Relaxed structures from a DFT study of these cases:
- MoO2Cl2 adsorbed on a full inhibitor layer of 2,2,6,6-tetramethyl-3,5-heptanedione (enol) (bound by Hthd + OH* → C11H19O2* + H2O; 1.8 per nm²) on amorphous Al2O3 with 7.2 OH per nm²
- the reaction O-H* + MoO2Cl2 → O-MoO2Cl* + HCl at a full inhibitor layer of 2,2,6,6-tetramethyl-3,5-heptanedione (enol) (bound by Hthd + OH* → C11H19O2* + H2O; 1.8 per nm²) on amorphous Al2O3 with 7.2 OH per nm²
- the reaction [C11H19O2]* + MoO2Cl2 → Cl* + [C11H19O2]MoO2Cl* at a full inhibitor layer of 2,2,6,6-tetramethyl-3,5-heptanedione (enol) (bound by Hthd + OH* → C11H19O2* + H2O; 1.8 per nm²) on amorphous Al2O3 with 7.2 OH per nm²
- MoO2Cl2 adsorbed on a full inhibitor layer of 2,2,6,6-tetramethyl-3,5-heptanedione (enol) (bound by Hthd + OH* → C11H19O2* + H2O; 1.8 per nm²), less one molecule per cell, on amorphous Al2O3 with 7.2 OH per nm²
- the reaction O-H* + MoO2Cl2 → O-MoO2Cl* + HCl at a full inhibitor layer of 2,2,6,6-tetramethyl-3,5-heptanedione (enol) (bound by Hthd + OH* → C11H19O2* + H2O; 1.8 per nm²), less one molecule per cell, on amorphous Al2O3 with 7.2 OH per nm²
- the reaction [C11H19O2]* + MoO2Cl2 → Cl* + [C11H19O2]MoO2Cl* at a full inhibitor layer of 2,2,6,6-tetramethyl-3,5-heptanedione (enol) (bound by Hthd + OH* → C11H19O2* + H2O; 1.8 per nm²), less one molecule per cell, on amorphous Al2O3 with 7.2 OH per nm²

They can include metastable forms and reference structures, such as a clean host or a free molecule. Learned potentials proposed many of the starting structures, and made any amorphous part.

A slab (Al36C11H32O62), relaxed in r2SCAN+rVV10 with the first 52 atoms held:
141
Lattice="10.3634 0 0 -0.0736 10.699 0 0 0 30" pbc="T T F"
H 0.559 4.656 6
H 9.607 0.713 6.199
H 5.632 10.403 6.731
O 0.467 5.129 6.829
O 9.748 10.666 6.761
H 9.216 6.821 7.071
O 5.081 10.394 7.52
H 5.85 3.325 7.611
H 1.074 0.032 7.696
O 8.667 6.339 7.703
O 9.895 2.857 7.856
O 7.309 9.059 7.923
O 7.394 1.112 8.008
O 5.21 2.731 8.013
O 2.407 3.369 8.13
Al 9.449 4.684 8.081
Al 1.776 5.05 8.104
O 2.843 6.349 8.106
Al 8.641 10.293 8.097
O 1.708 0.529 8.281
Al 1.059 2.227 8.485
Al 5.694 1.061 8.626
O 7.882 4.029 8.639
O 9.609 8.793 8.656
Al 8.473 2.212 8.85
Al 5.698 9.097 8.78
Al 8.071 7.672 8.858
O 3.776 9.044 9.201
Al 3.864 3.176 9.336
O 0.419 4.942 9.326
O 9.387 0.712 9.424
Al 3.141 7.388 9.432
O 4.031 1.361 9.509
O 6.329 7.542 9.528
Al 2.936 10.63 9.5
O 5.972 10.427 9.972
Al 6.879 4.149 10.114
O 0.801 2.328 10.245
O 5.134 4.168 10.174
Al 10.305 8.272 10.16
O 1.593 7.613 10.329
O 9.011 7.104 10.36
O 7.605 2.534 10.503
O 2.728 4.054 10.619
Al 0.226 0.58 10.739
O 4.096 6.629 10.674
Al 0.954 4.024 10.781
O 1.936 10.629 10.955
O 7.274 5.504 11.122
Al 5.875 6.843 11.183
O 9.971 9.604 11.252
Al 4.009 4.947 11.604
Al 5.898 10.114 11.64
Al 8.886 5.932 11.692
O 10.057 4.579 11.928
Al 8.013 1.817 12.085
Al 1.992 7.284 12.092
O 9.728 1.304 12.216
O 6.394 8.436 12.18
O 4.404 10.509 12.505
O 6.898 0.543 12.58
O 2.49 5.666 12.572
O 5.236 5.974 12.628
O 4.529 3.558 12.742
O 0.274 7.452 12.687
Al 2.559 10.408 12.698
Al 10.102 9.15 12.903
O 7.616 3.138 13.139
O 2.723 8.553 13.085
O 2.373 1.402 13.352
O 8.646 5.952 13.508
O 0.86 10.263 13.562
Al 0.378 1.247 13.732
Al 3.532 2.587 13.83
Al 6.018 3.343 13.751
Al 9.741 4.361 13.787
Al 7.071 8.488 13.856
Al 5.37 0.23 14.036
O 8.821 8.704 14.007
O 0.46 2.984 14.074
Al 2.31 5.366 14.314
Al 5.148 6.139 14.336
O 5.111 1.912 14.494
H 1.32 3.268 14.522
O 0.593 5.526 14.547
Al 10.001 7.039 14.466
O 2.752 3.78 14.82
O 6.523 7.131 14.804
O 6.629 9.961 14.768
O 6.073 4.706 14.911
O 3.516 6.595 14.891
O 3.916 9.984 14.932
O 9.395 1.079 14.999
Al 2.86 8.355 14.96
Al 7.675 5.608 15.068
O 0.989 8.069 15.2
O 8.709 4.103 15.273
Al 8.139 10.564 15.543
O 8.891 6.713 15.936
H 3.937 10.076 15.899
H 0.76 8.503 16.031
Al 8.872 2.563 16.146
H 8.624 7.572 16.328
O 7.535 1.314 16.433
H 2.664 2.11 16.618
O 3.033 8.621 16.726
O 8.686 9.359 16.698
H 6.79 1.472 17.011
O 0.099 2.468 17.052
H 2.863 4.55 17.145
H 2.899 7.866 17.298
H 8.739 9.622 17.617
C 2.627 1.902 17.687
O 8.083 3.422 17.67
H 7.08 6.46 17.689
H 2.1 0.959 17.839
H 6.17 4.937 17.835
H 3.652 1.788 18.05
C 0.526 3.259 17.967
C 2.772 4.343 18.211
C 1.964 3.054 18.44
C 8.696 4.238 18.433
C 6.683 5.723 18.392
H 3.778 4.209 18.617
C 10.086 4.229 18.574
H 2.32 5.203 18.709
H 5.95 6.24 19.015
H 9.112 6.874 19.186
H 0.182 4.907 19.274
C 7.799 5.145 19.275
C 1.94 2.722 19.942
H 6.589 3.446 19.894
C 8.565 6.292 19.932
H 1.342 1.829 20.136
H 2.96 2.529 20.282
C 7.164 4.251 20.354
H 7.859 6.958 20.433
H 1.534 3.543 20.535
H 9.272 5.937 20.684
H 7.928 3.809 20.998
H 6.49 4.845 20.976

A slab (Al36C11H32O62), relaxed in r2SCAN+rVV10 with the first 52 atoms held:
141
Lattice="10.3634 0 0 -0.0736 10.699 0 0 0 30" pbc="T T F"
H 0.559 4.656 6
H 9.607 0.713 6.199
H 5.632 10.403 6.731
O 0.467 5.129 6.829
O 9.748 10.666 6.761
H 9.216 6.821 7.071
O 5.081 10.394 7.52
H 5.85 3.325 7.611
H 1.074 0.032 7.696
O 8.667 6.339 7.703
O 9.895 2.857 7.856
O 7.309 9.059 7.923
O 7.394 1.112 8.008
O 5.21 2.731 8.013
O 2.407 3.369 8.13
Al 9.449 4.684 8.081
Al 1.776 5.05 8.104
O 2.843 6.349 8.106
Al 8.641 10.293 8.097
O 1.708 0.529 8.281
Al 1.059 2.227 8.485
Al 5.694 1.061 8.626
O 7.882 4.029 8.639
O 9.609 8.793 8.656
Al 8.473 2.212 8.85
Al 5.698 9.097 8.78
Al 8.071 7.672 8.858
O 3.776 9.044 9.201
Al 3.864 3.176 9.336
O 0.419 4.942 9.326
O 9.387 0.712 9.424
Al 3.141 7.388 9.432
O 4.031 1.361 9.509
O 6.329 7.542 9.528
Al 2.936 10.63 9.5
O 5.972 10.427 9.972
Al 6.879 4.149 10.114
O 0.801 2.328 10.245
O 5.134 4.168 10.174
Al 10.305 8.272 10.16
O 1.593 7.613 10.329
O 9.011 7.104 10.36
O 7.605 2.534 10.503
O 2.728 4.054 10.619
Al 0.226 0.58 10.739
O 4.096 6.629 10.674
Al 0.954 4.024 10.781
O 1.936 10.629 10.955
O 7.274 5.504 11.122
Al 5.875 6.843 11.183
O 9.971 9.604 11.252
Al 4.009 4.947 11.604
Al 5.897 10.115 11.639
Al 8.888 5.934 11.694
O 10.053 4.575 11.927
Al 8.014 1.818 12.085
Al 1.989 7.279 12.088
O 9.728 1.303 12.213
O 6.391 8.438 12.182
O 4.401 10.51 12.502
O 6.892 0.549 12.581
O 2.489 5.664 12.573
O 5.236 5.975 12.63
O 4.535 3.557 12.742
O 0.267 7.439 12.675
Al 2.557 10.407 12.696
Al 10.101 9.141 12.902
O 7.628 3.143 13.144
O 2.718 8.55 13.08
O 2.37 1.4 13.356
O 8.637 5.94 13.512
O 0.858 10.257 13.56
Al 0.377 1.24 13.73
Al 3.532 2.587 13.827
Al 6.023 3.341 13.755
Al 9.72 4.348 13.786
Al 7.069 8.485 13.859
Al 5.369 0.23 14.033
O 8.819 8.676 13.995
O 0.448 2.977 14.079
Al 2.3 5.365 14.316
Al 5.143 6.138 14.337
O 5.111 1.911 14.492
H 1.309 3.266 14.52
O 0.581 5.518 14.542
Al 9.989 7.03 14.46
O 2.747 3.779 14.815
O 6.517 7.13 14.81
O 6.633 9.963 14.769
O 6.069 4.705 14.917
O 3.511 6.595 14.895
O 3.919 9.978 14.924
O 9.384 1.07 14.984
Al 2.851 8.354 14.952
Al 7.671 5.604 15.077
O 0.981 8.059 15.185
O 8.704 4.097 15.292
Al 8.124 10.58 15.558
O 8.884 6.71 15.941
H 3.936 10.066 15.892
H 0.765 8.479 16.027
Al 8.919 2.555 16.149
H 8.614 7.568 16.33
O 7.543 1.343 16.44
H 2.654 1.88 16.42
O 2.994 8.64 16.719
O 8.673 9.368 16.7
O 0.187 2.375 16.974
H 6.839 1.494 17.07
H 3.047 4.278 17.15
H 2.945 7.874 17.291
C 2.679 1.596 17.471
H 2.126 0.664 17.59
H 8.849 9.645 17.6
O 8.249 3.375 17.737
H 3.72 1.411 17.752
C 0.681 3.043 17.949
H 6.419 4.957 18.106
H 7.437 6.411 18.063
C 2.994 3.973 18.195
C 2.12 2.717 18.346
H 4.009 3.743 18.533
C 8.917 4.074 18.566
C 10.308 3.983 18.676
C 6.994 5.655 18.715
H 2.619 4.803 18.797
H 0.451 4.556 19.435
H 6.31 6.162 19.399
C 8.079 4.924 19.518
H 9.464 6.596 19.615
C 2.13 2.256 19.814
H 1.478 1.392 19.958
H 6.791 3.227 19.961
H 3.146 1.964 20.091
C 8.907 5.946 20.293
H 1.806 3.047 20.492
C 7.408 3.948 20.499
H 8.241 6.571 20.89
H 9.612 5.471 20.977
H 8.154 3.401 21.08
H 6.77 4.5 21.192

A slab (Al36C11Cl2H32MoO64), relaxed in r2SCAN+rVV10 with the first 52 atoms held:
146
Lattice="10.3634 0 0 -0.0736 10.699 0 0 0 27.5" pbc="T T F"
H 0.559 4.656 6
H 9.607 0.713 6.199
H 5.632 10.403 6.731
O 0.467 5.129 6.829
O 9.748 10.666 6.761
H 9.216 6.821 7.071
O 5.081 10.394 7.52
H 5.85 3.325 7.611
H 1.074 0.032 7.696
O 8.667 6.339 7.703
O 9.895 2.857 7.856
O 7.309 9.059 7.923
O 7.394 1.112 8.008
O 5.21 2.731 8.013
O 2.407 3.369 8.13
Al 9.449 4.684 8.081
Al 1.776 5.05 8.104
O 2.843 6.349 8.106
Al 8.641 10.293 8.097
O 1.708 0.529 8.281
Al 1.059 2.227 8.485
Al 5.694 1.061 8.626
O 7.882 4.029 8.639
O 9.609 8.793 8.656
Al 8.473 2.212 8.85
Al 5.698 9.097 8.78
Al 8.071 7.672 8.858
O 3.776 9.044 9.201
Al 3.864 3.176 9.336
O 0.419 4.942 9.326
O 9.387 0.712 9.424
Al 3.141 7.388 9.432
O 4.031 1.361 9.509
O 6.329 7.542 9.528
Al 2.936 10.63 9.5
O 5.972 10.427 9.972
Al 6.879 4.149 10.114
O 0.801 2.328 10.245
O 5.134 4.168 10.174
Al 10.305 8.272 10.16
O 1.593 7.613 10.329
O 9.011 7.104 10.36
O 7.605 2.534 10.503
O 2.728 4.054 10.619
Al 0.226 0.58 10.739
O 4.096 6.629 10.674
Al 0.954 4.024 10.781
O 1.936 10.629 10.955
O 7.274 5.504 11.122
Al 5.875 6.843 11.183
O 9.971 9.604 11.252
Al 4.009 4.947 11.604
Al 5.884 10.112 11.639
Al 8.89 5.937 11.697
O 10.052 4.576 11.922
Al 8.007 1.817 12.089
Al 1.989 7.266 12.081
O 9.72 1.302 12.209
O 6.386 8.445 12.19
O 4.401 10.5 12.528
O 6.878 0.545 12.587
O 2.504 5.663 12.586
O 5.236 5.987 12.635
O 0.27 7.412 12.644
O 4.539 3.559 12.749
Al 2.553 10.417 12.688
Al 10.119 9.119 12.892
O 7.618 3.146 13.138
O 2.697 8.559 13.071
O 2.391 1.384 13.379
O 8.62 5.918 13.514
O 0.846 10.263 13.562
Al 0.351 1.243 13.738
Al 3.541 2.585 13.84
Al 6.025 3.346 13.765
Al 9.722 4.342 13.783
Al 7.089 8.51 13.858
O 8.831 8.599 13.936
Al 5.42 0.232 14.034
O 0.474 2.986 14.034
Al 2.296 5.364 14.332
Al 5.129 6.151 14.339
Al 9.961 7.025 14.445
O 5.123 1.904 14.497
H 1.319 3.261 14.509
O 0.578 5.529 14.537
O 2.761 3.785 14.818
O 6.482 7.178 14.84
O 6.7 9.991 14.802
O 6.071 4.728 14.914
O 3.494 6.627 14.9
Al 2.813 8.353 14.923
O 9.363 1.113 14.978
O 4.002 9.86 14.967
Al 7.684 5.574 15.095
O 0.943 8.093 15.167
O 8.714 4.078 15.291
Al 8.158 10.63 15.654
H 0.565 8.692 15.831
O 8.865 6.697 15.932
H 4.059 10.017 15.921
Al 8.989 2.582 16.218
H 2.753 1.682 16.31
H 8.644 7.558 16.351
H 6.175 7.805 16.459
O 7.619 1.363 16.58
O 8.86 9.354 16.601
O 2.857 8.58 16.766
O 0.286 2.333 16.916
H 3.286 4.011 17.159
C 2.693 1.327 17.339
H 7.051 1.469 17.344
H 1.989 0.493 17.366
H 9.309 9.486 17.444
H 3.681 0.97 17.646
Cl 5.941 8.087 17.725
O 8.431 3.442 17.799
C 0.847 2.915 17.923
C 3.247 3.622 18.177
C 2.257 2.452 18.277
H 4.245 3.262 18.445
Mo 2.201 8.323 18.415
H 6.663 5.174 18.502
H 8.733 6.73 18.534
O 0.645 9.027 18.479
C 0.192 3.852 18.712
C 9.168 4.032 18.66
O 2.028 6.67 18.729
H 2.986 4.435 18.852
H 0.752 4.36 19.48
C 6.955 4.855 19.503
C 8.971 6.349 19.527
C 2.24 1.922 19.721
H 6.57 3.846 19.66
C 8.469 4.906 19.696
H 10.051 6.418 19.663
H 1.537 1.092 19.831
H 3.235 1.558 19.984
Cl 3.507 9.247 20.038
H 6.474 5.522 20.221
H 8.484 6.991 20.264
H 1.965 2.703 20.43
C 8.813 4.405 21.108
H 8.527 3.359 21.237
H 9.878 4.498 21.324
H 8.267 5.001 21.842

A slab (Al36C11ClH31MoO64), relaxed in r2SCAN+rVV10 with the first 52 atoms held:
144
Lattice="10.3634 0 0 -0.0736 10.699 0 0 0 27.5" pbc="T T F"
H 0.559 4.656 6
H 9.607 0.713 6.199
H 5.632 10.403 6.731
O 0.467 5.129 6.829
O 9.748 10.666 6.761
H 9.216 6.821 7.071
O 5.081 10.394 7.52
H 5.85 3.325 7.611
H 1.074 0.032 7.696
O 8.667 6.339 7.703
O 9.895 2.857 7.856
O 7.309 9.059 7.923
O 7.394 1.112 8.008
O 5.21 2.731 8.013
O 2.407 3.369 8.13
Al 9.449 4.684 8.081
Al 1.776 5.05 8.104
O 2.843 6.349 8.106
Al 8.641 10.293 8.097
O 1.708 0.529 8.281
Al 1.059 2.227 8.485
Al 5.694 1.061 8.626
O 7.882 4.029 8.639
O 9.609 8.793 8.656
Al 8.473 2.212 8.85
Al 5.698 9.097 8.78
Al 8.071 7.672 8.858
O 3.776 9.044 9.201
Al 3.864 3.176 9.336
O 0.419 4.942 9.326
O 9.387 0.712 9.424
Al 3.141 7.388 9.432
O 4.031 1.361 9.509
O 6.329 7.542 9.528
Al 2.936 10.63 9.5
O 5.972 10.427 9.972
Al 6.879 4.149 10.114
O 0.801 2.328 10.245
O 5.134 4.168 10.174
Al 10.305 8.272 10.16
O 1.593 7.613 10.329
O 9.011 7.104 10.36
O 7.605 2.534 10.503
O 2.728 4.054 10.619
Al 0.226 0.58 10.739
O 4.096 6.629 10.674
Al 0.954 4.024 10.781
O 1.936 10.629 10.955
O 7.274 5.504 11.122
Al 5.875 6.843 11.183
O 9.971 9.604 11.252
Al 4.009 4.947 11.604
Al 5.889 10.106 11.637
Al 8.887 5.932 11.694
O 10.059 4.578 11.927
Al 8.004 1.82 12.09
Al 1.994 7.27 12.081
O 9.717 1.298 12.216
O 6.39 8.443 12.195
O 4.399 10.502 12.515
O 6.872 0.549 12.585
O 2.499 5.661 12.58
O 5.235 5.977 12.628
O 4.534 3.558 12.747
O 0.286 7.436 12.668
Al 2.552 10.419 12.691
Al 10.109 9.135 12.894
O 7.612 3.14 13.144
O 2.717 8.556 13.067
O 2.376 1.394 13.368
O 8.641 5.931 13.508
O 0.85 10.261 13.569
Al 0.345 1.241 13.746
Al 3.531 2.588 13.832
Al 6.019 3.346 13.768
Al 9.735 4.364 13.793
Al 7.087 8.505 13.877
Al 5.408 0.244 14.014
O 8.836 8.625 13.959
O 0.456 2.984 14.065
Al 2.306 5.363 14.325
Al 5.152 6.148 14.334
O 5.106 1.906 14.497
H 1.312 3.26 14.525
O 0.592 5.544 14.547
Al 9.98 7.045 14.454
O 2.752 3.78 14.821
O 6.515 7.145 14.81
O 6.657 9.992 14.795
O 6.072 4.718 14.919
O 3.511 6.617 14.884
Al 2.851 8.342 14.908
O 9.362 1.09 15.001
O 3.934 9.912 14.952
Al 7.678 5.612 15.08
O 0.989 8.1 15.203
O 8.714 4.109 15.291
Al 8.096 10.652 15.658
O 8.881 6.727 15.929
H 0.64 8.697 15.88
H 3.946 10.134 15.892
Al 8.97 2.604 16.198
H 2.729 1.713 16.304
H 8.606 7.582 16.329
O 7.549 1.437 16.506
O 8.616 9.379 16.714
O 3 8.483 16.782
O 0.261 2.339 16.921
H 6.953 1.574 17.243
H 3.235 4.007 17.205
H 1.974 0.484 17.323
C 2.671 1.324 17.32
H 9.266 9.493 17.417
H 3.663 0.97 17.619
O 8.407 3.451 17.798
C 0.811 2.88 17.952
C 3.201 3.599 18.216
C 2.225 2.416 18.293
H 8.062 6.481 18.318
O 0.671 9.097 18.278
Mo 2.179 8.286 18.358
H 4.203 3.248 18.48
C 9.131 3.987 18.703
O 1.872 6.651 18.666
C 0.149 3.78 18.779
H 6.455 4.615 18.81
H 2.926 4.397 18.905
H 9.615 6.593 19.149
C 8.565 6.32 19.271
H 0.703 4.243 19.578
C 2.221 1.845 19.72
C 8.414 4.858 19.731
H 1.525 1.008 19.809
C 6.93 4.494 19.783
H 3.221 1.48 19.966
H 8.113 6.98 20.014
Cl 3.478 9.123 20.031
H 6.787 3.458 20.103
H 1.946 2.602 20.455
H 6.421 5.143 20.498
C 9.027 4.706 21.128
H 10.04 5.106 21.176
H 9.052 3.661 21.442
H 8.422 5.263 21.845

A slab (Al36C11H32O62), relaxed in r2SCAN+rVV10 with the first 52 atoms held:
141
Lattice="10.3634 0 0 -0.0736 10.699 0 0 0 30" pbc="T T F"
H 0.559 4.656 6
H 9.607 0.713 6.199
H 5.632 10.403 6.731
O 0.467 5.129 6.829
O 9.748 10.666 6.761
H 9.216 6.821 7.071
O 5.081 10.394 7.52
H 5.85 3.325 7.611
H 1.074 0.032 7.696
O 8.667 6.339 7.703
O 9.895 2.857 7.856
O 7.309 9.059 7.923
O 7.394 1.112 8.008
O 5.21 2.731 8.013
O 2.407 3.369 8.13
Al 9.449 4.684 8.081
Al 1.776 5.05 8.104
O 2.843 6.349 8.106
Al 8.641 10.293 8.097
O 1.708 0.529 8.281
Al 1.059 2.227 8.485
Al 5.694 1.061 8.626
O 7.882 4.029 8.639
O 9.609 8.793 8.656
Al 8.473 2.212 8.85
Al 5.698 9.097 8.78
Al 8.071 7.672 8.858
O 3.776 9.044 9.201
Al 3.864 3.176 9.336
O 0.419 4.942 9.326
O 9.387 0.712 9.424
Al 3.141 7.388 9.432
O 4.031 1.361 9.509
O 6.329 7.542 9.528
Al 2.936 10.63 9.5
O 5.972 10.427 9.972
Al 6.879 4.149 10.114
O 0.801 2.328 10.245
O 5.134 4.168 10.174
Al 10.305 8.272 10.16
O 1.593 7.613 10.329
O 9.011 7.104 10.36
O 7.605 2.534 10.503
O 2.728 4.054 10.619
Al 0.226 0.58 10.739
O 4.096 6.629 10.674
Al 0.954 4.024 10.781
O 1.936 10.629 10.955
O 7.274 5.504 11.122
Al 5.875 6.843 11.183
O 9.971 9.604 11.252
Al 4.009 4.947 11.604
Al 5.894 10.112 11.638
Al 8.888 5.933 11.694
O 10.059 4.574 11.933
Al 8.008 1.818 12.087
Al 1.986 7.28 12.09
O 9.727 1.313 12.206
O 6.388 8.439 12.187
O 4.399 10.513 12.497
O 6.891 0.541 12.584
O 2.49 5.666 12.576
O 5.236 5.974 12.63
O 4.524 3.556 12.743
O 0.264 7.439 12.675
Al 2.556 10.409 12.696
Al 10.1 9.141 12.902
O 7.606 3.143 13.134
O 2.709 8.554 13.083
O 2.365 1.403 13.353
O 8.64 5.94 13.512
O 0.852 10.261 13.563
Al 0.37 1.246 13.721
Al 3.525 2.589 13.834
Al 6.011 3.345 13.752
Al 9.742 4.357 13.789
Al 7.068 8.492 13.865
Al 5.372 0.235 14.025
O 8.819 8.672 13.998
O 0.45 2.975 14.116
Al 2.306 5.372 14.321
Al 5.141 6.146 14.338
O 5.107 1.913 14.495
H 1.326 3.266 14.538
O 0.586 5.531 14.548
Al 9.981 7.035 14.463
O 2.744 3.786 14.816
O 6.519 7.131 14.808
O 6.632 9.973 14.782
O 9.352 1.074 14.942
O 6.064 4.708 14.916
O 3.508 6.608 14.894
O 3.925 9.977 14.914
Al 2.845 8.362 14.959
Al 7.669 5.593 15.067
O 0.967 8.067 15.198
O 8.709 4.088 15.274
Al 8.118 10.597 15.567
O 8.872 6.697 15.949
H 3.932 10.086 15.88
H 0.697 8.579 15.97
Al 8.964 2.551 16.133
H 8.59 7.551 16.334
H 2.456 1.255 16.464
O 7.579 1.366 16.487
O 3 8.677 16.717
O 8.707 9.39 16.696
O 0.185 2.175 16.97
H 3.294 2.733 16.951
H 6.841 1.539 17.07
C 2.942 1.761 17.299
H 2.756 7.976 17.321
H 3.801 1.158 17.608
H 8.837 9.663 17.605
O 8.397 3.485 17.721
C 0.702 2.608 18.065
H 7.146 5.865 18.063
H 1.001 10.656 18.098
C 1.984 1.897 18.486
C 9.123 3.98 18.633
H 9.507 6.667 18.577
C 1.543 0.486 18.929
C 0.089 3.573 18.854
H 6.442 4.521 18.964
C 7.091 5.393 19.046
H 2.346 10.61 19.233
H 2.958 3.628 19.381
C 2.702 2.597 19.638
C 8.481 5.017 19.554
C 9.366 6.273 19.586
H 0.611 3.963 19.711
H 6.633 6.105 19.736
H 0.844 0.536 19.768
H 3.632 2.069 19.858
H -0.015 6.07 20.014
H 8.885 7.04 20.198
H 2.103 2.604 20.551
H 7.723 3.532 20.957
C 8.36 4.419 20.965
H 9.333 4.139 21.37
H 7.911 5.155 21.635

A slab (Al36C11Cl2H32MoO64), relaxed in r2SCAN+rVV10 with the first 52 atoms held:
146
Lattice="10.3634 0 0 -0.0736 10.699 0 0 0 27.5" pbc="T T F"
H 0.559 4.656 6
H 9.607 0.713 6.199
H 5.632 10.403 6.731
O 0.467 5.129 6.829
O 9.748 10.666 6.761
H 9.216 6.821 7.071
O 5.081 10.394 7.52
H 5.85 3.325 7.611
H 1.074 0.032 7.696
O 8.667 6.339 7.703
O 9.895 2.857 7.856
O 7.309 9.059 7.923
O 7.394 1.112 8.008
O 5.21 2.731 8.013
O 2.407 3.369 8.13
Al 9.449 4.684 8.081
Al 1.776 5.05 8.104
O 2.843 6.349 8.106
Al 8.641 10.293 8.097
O 1.708 0.529 8.281
Al 1.059 2.227 8.485
Al 5.694 1.061 8.626
O 7.882 4.029 8.639
O 9.609 8.793 8.656
Al 8.473 2.212 8.85
Al 5.698 9.097 8.78
Al 8.071 7.672 8.858
O 3.776 9.044 9.201
Al 3.864 3.176 9.336
O 0.419 4.942 9.326
O 9.387 0.712 9.424
Al 3.141 7.388 9.432
O 4.031 1.361 9.509
O 6.329 7.542 9.528
Al 2.936 10.63 9.5
O 5.972 10.427 9.972
Al 6.879 4.149 10.114
O 0.801 2.328 10.245
O 5.134 4.168 10.174
Al 10.305 8.272 10.16
O 1.593 7.613 10.329
O 9.011 7.104 10.36
O 7.605 2.534 10.503
O 2.728 4.054 10.619
Al 0.226 0.58 10.739
O 4.096 6.629 10.674
Al 0.954 4.024 10.781
O 1.936 10.629 10.955
O 7.274 5.504 11.122
Al 5.875 6.843 11.183
O 9.971 9.604 11.252
Al 4.009 4.947 11.604
Al 5.897 10.121 11.642
Al 8.887 5.941 11.724
O 10.046 4.541 11.958
Al 8.034 1.814 12.083
Al 1.984 7.26 12.077
O 9.759 1.33 12.208
O 6.381 8.448 12.193
O 4.394 10.534 12.495
O 6.894 0.564 12.569
O 2.47 5.643 12.562
O 5.228 5.974 12.614
O 0.258 7.415 12.658
Al 2.56 10.384 12.681
O 4.528 3.556 12.752
Al 10.094 9.12 12.9
O 2.741 8.521 13.05
O 7.695 3.107 13.215
O 2.308 1.425 13.317
O 8.596 5.922 13.545
O 0.893 10.214 13.524
Al 0.416 1.195 13.698
Al 3.504 2.583 13.814
Al 6.037 3.323 13.761
Al 9.613 4.358 13.82
Al 7.065 8.487 13.879
Al 5.348 0.226 14.042
O 8.816 8.635 13.975
Al 2.256 5.35 14.303
Al 5.147 6.123 14.32
O 0.267 2.894 14.393
Al 9.955 7.019 14.449
O 5.081 1.907 14.484
O 0.537 5.488 14.528
H 1.239 3.255 14.665
O 2.589 3.718 14.766
O 6.483 7.146 14.824
O 6.624 9.988 14.78
O 9.42 0.87 14.902
O 6.053 4.691 14.869
O 3.499 6.545 14.871
Al 2.859 8.31 14.918
O 3.896 9.964 14.891
O 1.001 8.031 15.153
Al 7.608 5.629 15.292
O 8.66 4.128 15.414
Al 8.061 10.614 15.648
Al 9.163 2.474 15.781
H 3.908 10.008 15.864
O 8.921 6.77 15.953
H 0.864 8.312 16.067
H 2.207 1.139 16.249
O 7.683 1.526 16.387
H 8.64 7.614 16.364
O 3.011 8.584 16.69
O 8.534 9.388 16.791
H 3.257 2.427 16.885
H 7.01 1.841 17.012
C 2.761 1.486 17.125
O 10.23 2.299 17.197
H 3.28 7.841 17.23
H 3.522 0.74 17.366
Cl 6.479 5.842 17.586
H 8.615 9.609 17.719
H 0.472 10.683 17.719
H 0.54 7.114 17.848
C 0.766 2.666 18.02
C 1.834 1.626 18.343
O 6.211 2.826 18.288
O 8.883 4.469 18.428
C 1.13 0.284 18.59
C 0.786 3.925 18.63
C 10.066 4.768 18.841
H 1.89 6.418 18.752
C 0.923 6.913 18.85
H 8.544 7.093 18.849
H 1.812 10.216 18.765
Mo 7.029 4.053 19.135
H 1.7 4.198 19.133
H 3.31 2.865 19.385
H 1.076 7.863 19.365
H 0.468 0.343 19.458
C 2.679 1.992 19.564
C 10.286 6.052 19.639
H 3.348 1.16 19.791
C 8.988 6.834 19.809
O 5.962 4.694 20.268
H 2.058 2.179 20.442
H 8.247 6.284 20.4
H 9.197 7.753 20.359
Cl 8.257 2.776 20.648
H 1.469 5.237 20.969
C 0.493 5.719 21.028
H 10.182 5.062 21.579
H 0.61 6.645 21.594
